Relaxed structures from a DFT study of SiF4 adsorbed on Si-terminated Mo3Si(110)

They can include metastable forms and reference structures, such as a clean host or a free molecule. Learned potentials proposed many of the starting structures, and made any amorphous part.

A slab (F4Mo48Si25), relaxed in rev-vdW-DF2 with the first 32 atoms held:
77
Lattice="11.9807 0 0 -3.9936 11.2955 0 0 0 25" pbc="T T F"
Si 5.99 0 6
Si 9.984 1.412 6
Si 1.997 2.824 6
Si 5.99 4.236 6
Si -1.997 5.648 6
Si 1.997 7.06 6
Si 5.99 8.472 6
Si -1.997 9.884 6
Mo 0.499 0.706 6.865
Mo 3.494 0.706 6.865
Mo -0.499 3.53 6.865
Mo 8.486 3.53 6.865
Mo 4.493 6.354 6.865
Mo 7.488 6.354 6.865
Mo 0.499 9.178 6.865
Mo 3.494 9.178 6.865
Mo 7.987 0.706 7.729
Mo 5.99 2.118 7.729
Mo 3.994 3.53 7.729
Mo 1.997 4.942 7.729
Mo 0 6.354 7.729
Mo -1.997 7.766 7.729
Mo 7.987 9.178 7.729
Mo 5.99 10.589 7.729
Mo 1.498 2.118 8.594
Mo 10.483 2.118 8.594
Mo 6.489 4.942 8.594
Mo 9.485 4.942 8.594
Mo 2.496 7.766 8.594
Mo 5.491 7.766 8.594
Mo -1.498 10.589 8.594
Mo 1.498 10.589 8.594
Si 0.009 0.013 9.439
Si 3.984 1.399 9.438
Si 7.997 2.837 9.438
Si -0.009 4.222 9.438
Si 4.003 5.662 9.438
Si 7.977 7.046 9.438
Si 0.009 8.485 9.438
Si 3.984 9.87 9.438
Mo 9.425 0.621 10.317
Mo 6.549 0.791 10.318
Mo 5.431 3.445 10.318
Mo 2.556 3.615 10.316
Mo 1.437 6.269 10.318
Mo -1.438 6.439 10.317
Mo -2.557 9.093 10.317
Mo 6.55 9.263 10.319
Mo 1.996 0.706 11.164
Mo 0 2.117 11.163
Mo 9.984 3.53 11.162
Mo 7.987 4.941 11.162
Mo 5.99 6.354 11.162
Mo 3.994 7.766 11.162
Mo 1.996 9.177 11.162
Mo 0 10.59 11.162
Mo 4.447 2.053 12.105
Mo 7.532 2.183 12.105
Mo 0.453 4.877 12.105
Mo 3.541 5.008 12.103
Mo 8.44 7.699 12.103
Mo -0.453 7.829 12.105
Mo 4.446 10.524 12.103
Mo 7.532 10.652 12.113
Si 6.035 0.063 12.688
Si 9.934 1.35 12.683
Si 2.044 2.891 12.683
Si 5.945 4.172 12.688
Si -1.952 5.711 12.688
Si 1.952 6.996 12.688
Si 6.035 8.535 12.689
Si -2.038 9.816 12.683
F 7.814 11.048 15.422
F 2.156 0.815 15.696
F 0.053 2.303 15.694
Si 0.643 0.907 16.119
F 0.528 0.746 17.68

A slab (F4Mo48Si25), relaxed in rev-vdW-DF2 with the first 32 atoms held:
77
Lattice="11.9807 0 0 -3.9936 11.2955 0 0 0 25" pbc="T T F"
Si 5.99 0 6
Si 9.984 1.412 6
Si 1.997 2.824 6
Si 5.99 4.236 6
Si -1.997 5.648 6
Si 1.997 7.06 6
Si 5.99 8.472 6
Si -1.997 9.884 6
Mo 0.499 0.706 6.865
Mo 3.494 0.706 6.865
Mo -0.499 3.53 6.865
Mo 8.486 3.53 6.865
Mo 4.493 6.354 6.865
Mo 7.488 6.354 6.865
Mo 0.499 9.178 6.865
Mo 3.494 9.178 6.865
Mo 7.987 0.706 7.729
Mo 5.99 2.118 7.729
Mo 3.994 3.53 7.729
Mo 1.997 4.942 7.729
Mo 0 6.354 7.729
Mo -1.997 7.766 7.729
Mo 7.987 9.178 7.729
Mo 5.99 10.589 7.729
Mo 1.498 2.118 8.594
Mo 10.483 2.118 8.594
Mo 6.489 4.942 8.594
Mo 9.485 4.942 8.594
Mo 2.496 7.766 8.594
Mo 5.491 7.766 8.594
Mo -1.498 10.589 8.594
Mo 1.498 10.589 8.594
Si 0.009 0.013 9.438
Si 3.984 1.398 9.438
Si 7.996 2.837 9.439
Si -0.01 4.222 9.438
Si 4.003 5.661 9.438
Si 7.978 7.046 9.438
Si 0.01 8.486 9.437
Si 3.984 9.87 9.438
Mo 9.424 0.622 10.317
Mo 6.55 0.791 10.319
Mo 5.432 3.444 10.316
Mo 2.556 3.615 10.317
Mo 1.437 6.269 10.318
Mo -1.438 6.439 10.316
Mo -2.556 9.093 10.318
Mo 6.55 9.262 10.318
Mo 1.996 0.706 11.162
Mo 0 2.118 11.162
Mo 9.983 3.53 11.164
Mo 7.987 4.941 11.164
Mo 5.991 6.354 11.162
Mo 3.993 7.765 11.162
Mo 1.997 9.178 11.162
Mo 0 10.59 11.162
Mo 4.446 2.052 12.103
Mo 7.532 2.181 12.113
Mo 0.454 4.877 12.105
Mo 3.538 5.007 12.105
Mo 8.44 7.701 12.105
Mo -0.452 7.832 12.103
Mo 4.446 10.524 12.103
Mo 7.534 10.653 12.105
Si 6.035 0.064 12.689
Si 9.942 1.345 12.684
Si 2.041 2.887 12.688
Si 5.941 4.174 12.683
Si -1.949 5.715 12.682
Si 1.951 6.996 12.688
Si 6.035 8.535 12.688
Si -2.042 9.82 12.688
F 7.811 2.588 15.422
F 10.104 3.727 15.698
F 7.954 5.146 15.686
Si 8.588 3.772 16.118
F 8.474 3.612 17.678

A slab (F4Mo48Si25), relaxed in rev-vdW-DF2 with the first 32 atoms held:
77
Lattice="11.9807 0 0 -3.9936 11.2955 0 0 0 25" pbc="T T F"
Si 5.99 0 6
Si 9.984 1.412 6
Si 1.997 2.824 6
Si 5.99 4.236 6
Si -1.997 5.648 6
Si 1.997 7.06 6
Si 5.99 8.472 6
Si -1.997 9.884 6
Mo 0.499 0.706 6.865
Mo 3.494 0.706 6.865
Mo -0.499 3.53 6.865
Mo 8.486 3.53 6.865
Mo 4.493 6.354 6.865
Mo 7.488 6.354 6.865
Mo 0.499 9.178 6.865
Mo 3.494 9.178 6.865
Mo 7.987 0.706 7.729
Mo 5.99 2.118 7.729
Mo 3.994 3.53 7.729
Mo 1.997 4.942 7.729
Mo 0 6.354 7.729
Mo -1.997 7.766 7.729
Mo 7.987 9.178 7.729
Mo 5.99 10.589 7.729
Mo 1.498 2.118 8.594
Mo 10.483 2.118 8.594
Mo 6.489 4.942 8.594
Mo 9.485 4.942 8.594
Mo 2.496 7.766 8.594
Mo 5.491 7.766 8.594
Mo -1.498 10.589 8.594
Mo 1.498 10.589 8.594
Si 0.01 0.013 9.438
Si 3.985 1.399 9.439
Si 7.997 2.838 9.438
Si -0.009 4.223 9.438
Si 4.004 5.661 9.438
Si 7.977 7.046 9.438
Si 0.009 8.485 9.438
Si 3.984 9.87 9.438
Mo 9.425 0.621 10.317
Mo 6.549 0.791 10.317
Mo 5.431 3.445 10.319
Mo 2.557 3.614 10.317
Mo 1.438 6.269 10.317
Mo -1.437 6.439 10.318
Mo -2.556 9.093 10.316
Mo 6.55 9.263 10.318
Mo 1.997 0.706 11.163
Mo 0 2.118 11.162
Mo 9.984 3.53 11.162
Mo 7.987 4.942 11.162
Mo 5.99 6.354 11.162
Mo 3.994 7.766 11.162
Mo 1.997 9.177 11.162
Mo 0 10.59 11.164
Mo 4.448 2.055 12.113
Mo 7.535 2.184 12.103
Mo 0.453 4.879 12.105
Mo 3.541 5.008 12.103
Mo 8.44 7.7 12.103
Mo -0.453 7.83 12.105
Mo 4.449 10.525 12.105
Mo 7.533 10.655 12.105
Si 6.04 0.062 12.683
Si 9.939 1.349 12.688
Si 2.038 2.891 12.683
Si 5.945 4.172 12.689
Si -1.952 5.712 12.688
Si 1.952 6.997 12.688
Si 6.036 8.535 12.688
Si -2.044 9.817 12.683
F 4.158 1.673 15.418
F 1.846 0.573 15.692
F -0.021 10.415 15.693
Si 3.36 0.506 16.116
F 3.471 0.67 17.677

A slab (F4Mo48Si25), relaxed in rev-vdW-DF2 with the first 32 atoms held:
77
Lattice="11.9807 0 0 -3.9936 11.2955 0 0 0 25" pbc="T T F"
Si 5.99 0 6
Si 9.984 1.412 6
Si 1.997 2.824 6
Si 5.99 4.236 6
Si -1.997 5.648 6
Si 1.997 7.06 6
Si 5.99 8.472 6
Si -1.997 9.884 6
Mo 0.499 0.706 6.865
Mo 3.494 0.706 6.865
Mo -0.499 3.53 6.865
Mo 8.486 3.53 6.865
Mo 4.493 6.354 6.865
Mo 7.488 6.354 6.865
Mo 0.499 9.178 6.865
Mo 3.494 9.178 6.865
Mo 7.987 0.706 7.729
Mo 5.99 2.118 7.729
Mo 3.994 3.53 7.729
Mo 1.997 4.942 7.729
Mo 0 6.354 7.729
Mo -1.997 7.766 7.729
Mo 7.987 9.178 7.729
Mo 5.99 10.589 7.729
Mo 1.498 2.118 8.594
Mo 10.483 2.118 8.594
Mo 6.489 4.942 8.594
Mo 9.485 4.942 8.594
Mo 2.496 7.766 8.594
Mo 5.491 7.766 8.594
Mo -1.498 10.589 8.594
Mo 1.498 10.589 8.594
Si 0.01 0.014 9.438
Si 3.984 1.398 9.438
Si 7.996 2.837 9.438
Si -0.009 4.222 9.438
Si 4.003 5.66 9.439
Si 7.978 7.046 9.438
Si 0.009 8.485 9.438
Si 3.984 9.87 9.438
Mo 9.425 0.621 10.318
Mo 6.55 0.791 10.317
Mo 5.43 3.446 10.317
Mo 2.556 3.615 10.319
Mo 1.438 6.268 10.317
Mo -1.438 6.439 10.318
Mo -2.556 9.093 10.318
Mo 6.55 9.262 10.316
Mo 1.997 0.706 11.162
Mo 0 2.118 11.162
Mo 9.983 3.53 11.162
Mo 7.987 4.942 11.162
Mo 5.99 6.353 11.163
Mo 3.993 7.765 11.163
Mo 1.997 9.178 11.162
Mo 0 10.589 11.162
Mo 4.446 2.052 12.103
Mo 7.535 2.181 12.105
Mo 0.453 4.876 12.103
Mo 3.539 5.005 12.113
Mo 8.441 7.701 12.105
Mo -0.455 7.831 12.105
Mo 4.447 10.525 12.105
Mo 7.535 10.656 12.103
Si 6.035 0.063 12.688
Si 9.939 1.348 12.688
Si 2.042 2.888 12.689
Si 5.949 4.168 12.683
Si -1.952 5.711 12.688
Si 1.947 6.998 12.684
Si 6.038 8.539 12.682
Si -2.042 9.82 12.688
F 3.819 5.407 15.422
F 6.169 6.426 15.688
F 4.094 7.952 15.701
Si 4.66 6.545 16.119
F 4.55 6.381 17.68

A slab (F4Mo48Si25), relaxed in rev-vdW-DF2 with the first 32 atoms held:
77
Lattice="11.9807 0 0 -3.9936 11.2955 0 0 0 25" pbc="T T F"
Si 5.99 0 6
Si 9.984 1.412 6
Si 1.997 2.824 6
Si 5.99 4.236 6
Si -1.997 5.648 6
Si 1.997 7.06 6
Si 5.99 8.472 6
Si -1.997 9.884 6
Mo 0.499 0.706 6.865
Mo 3.494 0.706 6.865
Mo -0.499 3.53 6.865
Mo 8.486 3.53 6.865
Mo 4.493 6.354 6.865
Mo 7.488 6.354 6.865
Mo 0.499 9.178 6.865
Mo 3.494 9.178 6.865
Mo 7.987 0.706 7.729
Mo 5.99 2.118 7.729
Mo 3.994 3.53 7.729
Mo 1.997 4.942 7.729
Mo 0 6.354 7.729
Mo -1.997 7.766 7.729
Mo 7.987 9.178 7.729
Mo 5.99 10.589 7.729
Mo 1.498 2.118 8.594
Mo 10.483 2.118 8.594
Mo 6.489 4.942 8.594
Mo 9.485 4.942 8.594
Mo 2.496 7.766 8.594
Mo 5.491 7.766 8.594
Mo -1.498 10.589 8.594
Mo 1.498 10.589 8.594
Si 0.01 0.014 9.438
Si 3.984 1.398 9.438
Si 7.997 2.837 9.438
Si -0.01 4.223 9.438
Si 4.003 5.661 9.438
Si 7.978 7.047 9.439
Si 0.01 8.486 9.438
Si 3.984 9.87 9.438
Mo 9.425 0.621 10.317
Mo 6.55 0.791 10.318
Mo 5.431 3.445 10.316
Mo 2.556 3.615 10.318
Mo 1.438 6.269 10.317
Mo -1.438 6.439 10.317
Mo -2.556 9.092 10.319
Mo 6.55 9.262 10.317
Mo 1.997 0.706 11.162
Mo 0 2.118 11.162
Mo 9.984 3.529 11.162
Mo 7.987 4.942 11.164
Mo 5.991 6.354 11.164
Mo 3.993 7.765 11.162
Mo 1.997 9.178 11.162
Mo 0 10.589 11.162
Mo 4.446 2.052 12.103
Mo 7.534 2.182 12.105
Mo 0.455 4.877 12.105
Mo 3.54 5.007 12.105
Mo 8.442 7.703 12.113
Mo -0.452 7.832 12.103
Mo 4.446 10.526 12.105
Mo 7.534 10.656 12.103
Si 6.035 0.064 12.688
Si 9.939 1.349 12.688
Si 2.042 2.888 12.688
Si 5.943 4.169 12.682
Si -1.947 5.709 12.683
Si 1.952 6.997 12.688
Si 6.032 8.539 12.683
Si -2.042 9.82 12.689
F 8.169 7.289 15.413
F 7.859 4.749 15.705
F 5.806 6.304 15.69
Si 7.314 6.166 16.118
F 7.432 6.337 17.677
